Relaxed structures: amorphous Zn79Ge21 oxide

A learned potential made each cell by melting and quenching, and DFT then relaxed it at 0 K.

A cell of the glass, with its volume free (Ge9O53Zn35), relaxed in r2SCAN+rVV10:
97
Lattice="10.5841 0 0 0 10.5841 0 0 0 10.5841" pbc="T T T"
O 8.798 3.783 0.025
O 2.228 0.462 0.074
Ge 1.996 5.068 0.121
O 2.763 8.459 0.169
O 3.707 5.521 0.28
Zn 2.94 2.172 0.437
Zn 10.406 2.744 0.403
O 5.25 0.188 0.664
Zn 7.589 6.834 0.722
O 6.05 8.055 0.716
O 6.14 2.666 0.801
Zn 4.234 7.321 0.876
Ge 1.835 9.691 1.109
Ge 7.515 3.681 1.209
O 6.627 5.209 1.24
O 0.13 9.303 1.17
Ge 6.403 9.643 1.398
O 8.102 10.058 1.399
Zn 4.811 4.388 1.497
O 1.34 5.237 1.735
O 3.577 2.923 2.048
Zn 5.076 1.553 2.089
O 0.492 2.33 2.099
O 8.835 7.019 2.195
Zn 10.541 6.334 2.344
Zn 9.419 9.266 2.72
O 2.452 9.885 2.741
O 8.086 3.19 2.804
Zn 1.759 3.536 2.758
O 4.082 7.285 2.829
O 5.878 9.762 3.088
Zn 9.672 2.114 3.358
Zn 4.053 9.15 3.506
O 5.157 4.659 3.631
O 10.011 0.29 3.874
Zn 8.018 6.917 3.947
O 5.377 1.885 3.964
O 0.818 6.548 4.047
Zn 6.628 3.46 4.117
Ge 4.794 6.301 4.084
Zn 1.303 10.386 4.278
O 2.385 4.05 4.518
O 9.058 8.469 4.47
Zn 6.118 0.333 4.692
Zn 3.711 2.613 4.694
O 6.229 7.069 4.735
O 10.315 3.197 4.964
Ge 1.887 5.625 5.08
O 2.429 1.171 5.177
O 8.385 5.409 5.261
O 3.495 6.468 5.346
O 4.304 9.494 5.438
Zn 9 10.215 5.433
Zn 10.374 7.459 5.579
O 7.588 2.818 5.686
O 1.197 8.92 5.675
Ge 9.002 3.89 5.875
Zn 0.881 1.991 5.998
O 7.143 10.133 6.033
Zn 5.919 8.555 6.086
Zn 2.92 8.288 6.28
O 0.961 5.886 6.533
Zn 3.736 0.456 6.68
O 4.478 2.529 6.651
O 10.045 0.731 6.779
Zn 7.322 6.218 6.774
O 8.956 7.405 7.008
Zn 6.366 2.95 7.251
Zn 0.609 9.814 7.308
O 9.51 3.827 7.617
O 6.071 7.444 7.592
O 1.729 2.807 7.653
O 6.67 4.731 7.911
O 2.294 10.542 7.939
Ge 3.47 3.229 7.958
Zn 0.853 4.62 7.973
O 3.368 4.942 7.956
Zn 4.634 6.319 7.997
Zn 6.876 10.28 7.995
O 3.291 7.846 8.111
Zn 9.075 1.766 8.151
O 5.003 10.566 8.266
O 7.198 1.661 8.464
Ge 9.051 7.948 8.647
O 0.106 8.656 8.827
Zn 1.345 1.241 8.992
Zn 8.248 4.765 9
Zn 1.689 7.586 9.087
O 8.178 9.409 9.119
Zn 3.631 9.571 9.139
O 4.066 2.503 9.429
O 0.998 5.871 9.517
O 10.135 1.272 9.712
Zn 5.688 1.428 9.708
O 8.614 6.597 9.677
O 1.593 3.408 10.256
Zn 9.424 10.213 10.481

A cell of the glass, with its volume free (Ge10O56Zn36), relaxed in r2SCAN+rVV10:
102
Lattice="10.7425 0 0 0 10.7425 0 0 0 10.7425" pbc="T T T"
O 9.827 0.564 0.055
O 3.036 8.184 0.068
O 1.531 10.328 0.225
Zn 8.069 10.445 0.191
O 6.116 10.025 0.342
Zn 10.473 4.669 0.466
O 4.138 4.744 0.768
O 5.571 7.262 0.789
Ge 7.478 3.209 0.854
Zn 10.089 7.892 1.044
Zn 7.57 7.048 1.135
Ge 0.142 0.185 1.445
O 8.404 8.82 1.423
O 9.082 3.498 1.506
Ge 2.246 8.947 1.479
Zn 3.909 6.513 1.636
O 10.18 6.141 1.802
Zn 5.247 9.169 1.801
O 1.476 4.261 1.865
O 1.356 1.4 1.967
O 0.52 9.186 2.061
O 6.368 2.849 2.177
O 7.383 5.696 2.415
Zn 4.791 3.917 2.475
O 2.418 7.396 2.486
O 3.476 9.772 2.46
O 9.67 0.395 2.742
Ge 1.798 2.848 2.817
Zn 1.098 6.06 2.763
Zn 8.97 4.86 3.013
Zn 8.523 9.604 3.185
O 3.458 2.716 3.327
O 4.6 5.642 3.333
O 6.034 8.568 3.498
Zn 6.236 6.617 3.624
Zn 7.095 2.121 3.85
O 7.265 0.188 4.082
Zn 9.907 1.588 4.159
O 0.7 2.932 4.247
Zn 3.185 9.183 4.357
O 1.67 5.516 4.624
O 8.655 2.931 4.651
O 9.266 8.517 4.701
Ge 6.065 9.838 4.749
O 9.742 5.392 4.752
Zn 3.518 5.953 4.826
O 4.51 10.63 4.95
Zn 4.101 1.854 4.972
O 5.807 2.99 5.049
Ge 0.423 4.461 5.21
O 1.41 8.832 5.273
O 6.792 6.024 5.432
Zn 8.654 6.828 5.636
O 3.857 7.711 5.629
Ge 10.525 9.367 5.602
O 10.465 0.416 5.676
Ge 6.159 4.452 5.96
O 6.633 9.078 6.231
O 4.417 4.808 6.266
O 2.91 1.947 6.445
Zn 8.886 3.131 6.532
Zn 1.138 1.504 6.738
Zn 2.197 7.72 6.702
O 0.174 3.674 6.771
Zn 5.241 7.748 7.002
O 7.229 4.137 7.344
O 10.095 9.101 7.33
O 2.143 5.848 7.531
O 8.902 6.73 7.554
Zn 9.419 0.187 7.749
Zn 6.474 10.315 7.751
Ge 3.718 5.128 7.878
Zn 3.974 1.885 7.998
O 8.773 1.917 8.001
O 5.842 1.311 8.165
O 2.1 8.69 8.34
O 0.556 0.808 8.435
Zn 0.655 4.532 8.548
O 4.93 6.259 8.506
O 5.182 9.02 8.479
Zn 7.1 2.652 8.737
Ge 8.986 8.095 8.692
O 3.701 3.7 8.857
Zn 8.161 5.346 8.862
O 8.113 9.698 8.862
Zn 0.683 9.771 9.156
O 9.621 4.224 9.426
Zn 3.55 9.523 9.355
O 3.693 0.726 9.631
Zn 10.053 2.205 9.586
Zn 1.724 7.245 9.565
O 7.793 7.156 9.819
O 10.389 8.183 9.826
O 1.13 2.972 10.03
Zn 6.123 8.32 9.961
Zn 1.969 1.324 10.118
O 1.25 5.58 10.143
Zn 5.507 0.889 10.228
O 6.918 4.28 10.245
Zn 5.429 5.534 10.308
O 7.295 1.724 10.602
Zn 2.532 4.17 10.689

A cell of the glass, with its volume free (Ge9O53Zn35), relaxed in r2SCAN+rVV10:
97
Lattice="10.7364 0 0 0 10.7364 0 0 0 10.7364" pbc="T T T"
O 1.418 2.11 0.031
O 9.861 3.783 0.05
O 6.571 7.712 0.087
O 3.422 10.515 0.135
O 6.761 3.694 0.183
Zn 8.298 4.746 0.594
O 9.695 0.914 0.792
Ge 10.608 2.389 0.83
Zn 3.846 1.6 0.957
Zn 8.345 7.824 1.016
Ge 2.765 6.476 1.108
O 4.332 5.732 1.236
O 5.731 1.094 1.282
O 10.406 8.456 1.36
O 1.292 5.484 1.502
O 8.045 9.678 1.594
Zn 5.592 7.281 1.697
O 5.037 9.145 1.796
O 8.469 6.102 1.852
Zn 6.42 2.602 1.98
Zn 3.196 9.608 2.009
Zn 9.894 10.176 2.163
O 2.591 7.674 2.428
Zn 6.422 10.368 2.394
O 3.436 2.681 2.545
O 0.187 2.896 2.506
Zn 1.867 3.878 2.592
Zn 0.544 7.257 2.569
Zn 4.555 4.408 2.909
O 6.391 3.954 3.18
Zn 7.279 5.644 3.274
O 2.227 10.531 3.294
O 5.573 6.78 3.58
O 2.964 5.058 3.845
O 10.151 0.125 3.911
Zn 2.992 1.4 3.958
Zn 3.654 6.968 4.114
O 6.791 0.376 4.184
Zn 10.59 2.008 4.205
O 0.197 7.812 4.351
Zn 1.086 9.643 4.551
Zn 8.548 10.448 4.833
O 8.044 6.048 5.003
O 1.616 2.34 5.082
Zn 9.272 7.479 5.194
Zn 6.423 7.555 5.217
Ge 5.607 0.039 5.44
Zn 2.388 4.14 5.419
O 5.064 9.142 5.422
O 4.32 1.23 5.485
O 9.064 2.718 5.469
O 7.919 8.794 5.611
O 2.756 7.617 5.659
Zn 7.998 4.337 5.769
Zn 1.083 6.93 5.978
O 0.738 4.993 6.063
O 1.286 10.121 6.38
O 6.332 3.788 6.467
O 5.257 6.606 6.528
O 9.276 0.152 6.706
Zn 1.572 1.2 6.673
O 3.634 4.118 6.929
Zn 4.04 8.254 6.878
O 6.473 0.201 7.031
Ge 9.223 1.852 6.994
Ge 5.196 4.958 7.007
Zn 4.138 2.222 7.12
O 10.287 7.555 7.14
O 0.028 2.532 7.598
Ge 0.138 4.322 7.551
Zn 7.915 9.31 7.558
O 9.224 4.982 7.724
Zn 10.727 9.595 7.66
O 7.57 7.328 7.995
O 2.628 1.653 8.226
Ge 9.168 6.722 8.254
O 8.156 2.139 8.366
Ge 6.692 1.19 8.483
O 5.401 2.343 8.705
O 4.625 8.561 8.704
O 5.405 5.191 8.837
O 1.205 4.717 8.876
Zn 5.963 7.151 9.11
O 9.262 9.406 9.061
O 1.261 9.561 9.226
Zn 2.336 3.241 9.349
Zn 2.95 8.711 9.53
Zn 1.972 0.524 9.735
O 6.772 10.663 9.655
Ge 5.381 3.762 9.889
O 9.765 6.693 9.916
Zn 0.055 8.467 10.235
O 2.172 7.156 10.36
Zn 0.338 5.356 10.517
Zn 8.506 10.453 10.527
O 3.845 3.351 10.564
Zn 5.37 9.695 10.637

A cell of the glass, with its volume free (Ge10O56Zn36), relaxed in r2SCAN+rVV10:
102
Lattice="10.8406 0 0 0 10.8406 0 0 0 10.8406" pbc="T T T"
O 0.543 4.642 0.299
O 9.004 10.258 0.319
Zn 0.222 0.664 0.365
Zn 10.476 6.427 0.409
O 1.524 2.238 0.472
Zn 3.729 2.188 0.624
O 7.685 2.581 0.619
Zn 2.296 9.151 0.719
O 3.467 0.268 0.843
O 7.424 7.874 0.797
Zn 5.014 10.054 1.14
Zn 8.647 3.999 1.158
O 1.1 7.458 1.26
O 2.899 4.264 1.451
Ge 8.047 9.355 1.503
O 6.118 5.171 1.568
O 0.902 10.258 1.559
O 9.137 5.69 1.656
Ge 1.183 3.506 1.808
O 3.881 8.6 1.923
O 10.2 2.841 2.029
O 6.731 10.458 2.046
Zn 6.747 1.765 2.085
Zn 2.263 6.23 2.137
O 4.938 2.294 2.197
Zn 2.276 0.572 2.376
Zn 7.461 6.598 2.412
Zn 0.194 8.669 2.52
Zn 4.653 4.276 2.648
O 9.07 8.833 2.805
O 1.025 4.963 3.069
O 1.805 2.457 3.197
O 3.818 6.114 3.261
Ge 4.492 7.724 3.345
O 6.241 7.914 3.436
Zn 10.028 5.213 3.488
Ge 9.635 2.209 3.627
O 7.888 2.024 3.659
Zn 4.274 1.616 3.892
O 10.36 0.694 4.095
O 8.381 5.915 4.119
Zn 6.428 9.764 4.095
O 2.788 0.279 4.238
O 4.243 3.564 4.449
Zn 2.325 4.105 4.378
O 0.497 8.761 4.402
Zn 9.661 9.655 4.619
O 10.058 3.54 4.689
O 5.54 0.48 4.814
Zn 1.245 1.258 4.834
O 3.934 8.458 4.84
Zn 2.175 9.368 4.93
O 7.93 10.094 5.327
Zn 7.394 1.221 5.424
Zn 5.436 4.065 5.817
Ge 8.248 6.204 5.82
O 6.496 5.927 6.09
O 2.031 4.458 6.209
O 9.126 7.658 6.321
Zn 4.666 1.02 6.519
O 0.901 1.723 6.622
O 6.172 2.437 6.6
Zn 9.778 3.389 6.611
Zn 4.329 8.829 6.69
Zn 7.837 8.991 6.894
O 2.501 9.553 6.898
O 8.836 1.685 6.968
O 9.043 5.164 7.005
Ge 1.807 3.122 7.387
O 5.434 10.232 7.424
O 3.362 2.083 7.474
O 4.813 4.785 7.517
Zn 2.767 5.808 7.487
Zn 10.42 0.822 7.802
Ge 5.818 6.238 7.786
Zn 10.206 6.561 7.803
O 1.228 7.1 7.816
O 4.254 7.217 7.812
Zn 7.314 2 8.039
O 0.194 3.642 8.095
O 6.865 7.662 8.09
Ge 1.554 8.824 8.162
O 0.082 9.796 8.353
Zn 4.397 3.23 8.587
O 8.01 9.94 8.59
O 2.568 4.194 8.768
Ge 6.292 10.232 8.96
O 6.492 1.074 9.499
O 6.512 5.597 9.493
O 9.636 7.221 9.641
Zn 9.562 9.191 9.578
O 10.132 1.424 9.719
Zn 4.188 7.911 9.721
O 2.476 8.824 9.669
Zn 0.238 3.152 9.909
Zn 7.671 7.197 9.851
O 5.485 9.289 10.184
Zn 8.321 1.155 10.422
O 4.879 3.434 10.4
Zn 2.45 4.955 10.486
O 4.025 6.183 10.595
Ge 5.411 5.068 10.805

A cell of the glass, with its volume free (Ge9O53Zn35), relaxed in r2SCAN+rVV10:
97
Lattice="10.5917 0 0 0 10.5917 0 0 0 10.5917" pbc="T T T"
O 3.13 4.788 0.42
O 3.982 10.538 0.434
Zn 7.429 7.597 0.612
Ge 8.663 10.512 0.817
Ge 7.426 3.037 0.92
Zn 4.797 3.97 0.917
O 5.587 7.08 0.943
O 2.829 7.773 1.233
Zn 5.812 0.483 1.292
O 0.146 7.097 1.294
O 10.517 0.282 1.431
O 5.808 2.393 1.411
O 8.517 8.98 1.725
O 8.018 1.222 1.859
Zn 4.545 8.324 2.013
O 8.291 3.997 2.123
Zn 9.524 5.56 2.112
Zn 3.212 0.07 2.176
Zn 2.497 5.101 2.335
Ge 1.389 7.838 2.406
O 0.578 4.602 2.479
O 7.954 6.704 2.568
Zn 5.929 5.994 2.714
O 4.985 10.069 2.742
O 4.353 4.711 2.789
O 1.726 9.536 2.862
Ge 0.621 0.525 3.058
O 2.194 1.42 3.071
O 10.258 2.099 3.446
Ge 8.668 8.127 3.432
O 2.121 6.674 3.529
O 10.406 7.796 3.659
Zn 8.507 0.855 3.765
Ge 0.26 3.658 3.919
Zn 7.743 3.752 3.946
O 5.211 7.55 4.003
O 7.726 9.49 4.232
O 10.176 10.399 4.296
Zn 5.743 9.438 4.363
O 6.421 4.984 4.478
Zn 4.666 4.16 4.63
Zn 3.461 7.201 4.809
Zn 2.77 1.968 4.865
O 7.575 2.064 4.926
O 1.723 3.654 4.879
O 9.499 4.3 4.893
Zn 6.557 6.656 5.348
O 8.395 7.242 5.298
Zn 0.532 7.912 5.48
O 4.481 2.515 5.61
O 3.711 5.545 5.924
Zn 6.09 1.429 6.037
O 2.43 8.328 6.033
O 5.236 10.217 6.025
Zn 0.202 0.177 6.114
Zn 8.255 9.09 6.121
O 2.046 0.826 6.25
Zn 9.37 5.772 6.339
Zn 8.689 2.901 6.367
Zn 1.829 4.86 6.409
Zn 3.309 10.001 6.454
O 0.622 6.306 6.668
O 10.095 9.096 6.77
O 10.066 1.712 7.096
O 5.778 7.056 7.083
Ge 4.549 5.855 7.475
Zn 4.157 2.804 7.578
O 8.636 4.459 7.64
Zn 5.67 8.917 7.59
O 7.147 1.995 7.708
Zn 1.328 2 7.829
O 2.421 3.644 7.82
Zn 1.945 7.622 7.832
O 7.468 9.579 7.812
O 5.301 4.358 7.905
O 3.901 9.249 8.348
Zn 8.896 1.389 8.59
O 3.387 6.471 8.639
Zn 9.364 8.981 8.598
O 4.675 1.285 8.693
Zn 6.995 3.905 8.707
Zn 6.521 0.528 8.871
O 1.899 0.483 9.083
Zn 9.717 3.967 9.228
O 0.765 8.232 9.21
Ge 3.552 0.07 9.355
O 0.587 2.739 9.621
Zn 1.925 4.189 9.681
O 0.292 5.385 9.76
O 8.805 7.435 9.83
O 9.502 10.575 9.788
O 8.426 2.658 10.078
Ge 10.516 7.032 10.125
Zn 0.624 1.004 10.416
O 6.545 4.38 10.585
Zn 3.804 6.62 10.555
O 6.997 10.281 10.558

A cell of the glass, with its volume free (Ge10O56Zn36), relaxed in r2SCAN+rVV10:
102
Lattice="10.7973 0 0 0 10.7973 0 0 0 10.7973" pbc="T T T"
Zn 5.129 8.423 0.15
O 0.169 9.178 0.126
O 7.202 5.426 0.232
O 4.809 4.002 0.317
Zn 2.647 4.559 0.336
Ge 10.538 2.998 0.475
Zn 2.371 1.384 0.557
Ge 5.625 2.476 0.78
O 1.449 3.102 0.776
O 4.407 1.262 0.972
O 10.07 1.381 0.978
O 9.533 4.24 1.248
O 0.492 6.921 1.233
O 7.726 10.761 1.222
O 3.692 8.816 1.34
O 6.241 7.823 1.669
Zn 10.772 8.752 1.948
Zn 8.384 1.722 2.035
Zn 7.65 9.026 1.994
O 2.812 5.31 2.059
Zn 6.8 6.011 2.11
Zn 3.837 10.485 2.129
O 6.697 2.702 2.166
O 2.08 0.684 2.402
Zn 9.651 5.903 2.382
O 9.073 7.877 2.521
Zn 0.144 0.669 2.685
Zn 1.711 6.776 2.744
Zn 4.498 7.777 2.849
O 5.206 5.761 3.323
Ge 3.803 4.735 3.388
O 4.041 2.992 3.476
O 5.166 0.053 3.561
O 9.541 1.703 3.6
O 7.921 5.645 3.644
O 0.092 9.7 3.648
Zn 5.657 1.941 3.692
O 0.179 6.031 3.842
O 2.738 7.979 3.844
Zn 2.542 1.78 3.944
O 7.867 9.904 4.249
Zn 9.386 8.535 4.334
O 5.582 8.177 4.518
O 1.296 3.131 4.61
Zn 7.672 3.971 4.552
Zn 1.787 9.544 4.654
Ge 6.124 9.822 4.652
O 2.937 5.254 4.854
Zn 8.528 0.784 5.036
O 7.04 2.181 4.999
Zn 10.275 2.748 5.107
Zn 6.814 6.703 5.058
O 2.41 0.485 5.478
Ge 10.398 5.804 5.462
Zn 2.798 7.128 5.632
O 9.367 4.388 5.663
O 9.642 7.371 5.929
Ge 2.015 3.984 5.989
O 6.557 4.887 6.035
O 5.898 10.547 6.219
O 1.656 8.514 6.335
O 9.823 1.299 6.397
Zn 3.953 0.242 6.609
O 3.597 3.549 6.631
O 0.982 5.434 6.573
Zn 4.71 5.06 6.71
Zn 6.294 1.7 6.812
O 6.923 7.649 6.829
Zn 0.966 0.993 6.857
O 4.021 6.779 7.101
Zn 0.003 8.519 7.208
O 1.217 2.921 7.326
Zn 5.283 8.34 7.368
O 7.685 2.761 7.645
Ge 7.329 4.44 7.581
O 4.743 1.539 7.876
Zn 8.408 7.375 7.883
O 4.006 9.58 7.987
O 0.548 10.337 8.036
Zn 9.314 1.895 8.217
O 8.486 5.465 8.331
Zn 2.179 9.325 8.289
Zn 3.164 2.697 8.437
O 5.797 4.611 8.536
Zn 0.692 4.399 8.614
Zn 3.145 6.404 8.808
O 9.841 8.124 8.878
O 8.548 0.282 9.158
O 2.637 4.552 9.232
O 1.87 7.714 9.339
Zn 4.406 0.24 9.354
O 2.674 1.095 9.526
O 10.086 3.157 9.54
Zn 10.144 10.144 9.551
O 10.752 5.771 9.792
O 5.951 9.957 9.95
O 4.738 6.709 10.03
Zn 8.99 5.056 10.226
Ge 5.695 5.269 10.17
Ge 0.364 7.457 10.238
Ge 7.261 0.265 10.342
O 6.716 1.964 10.29
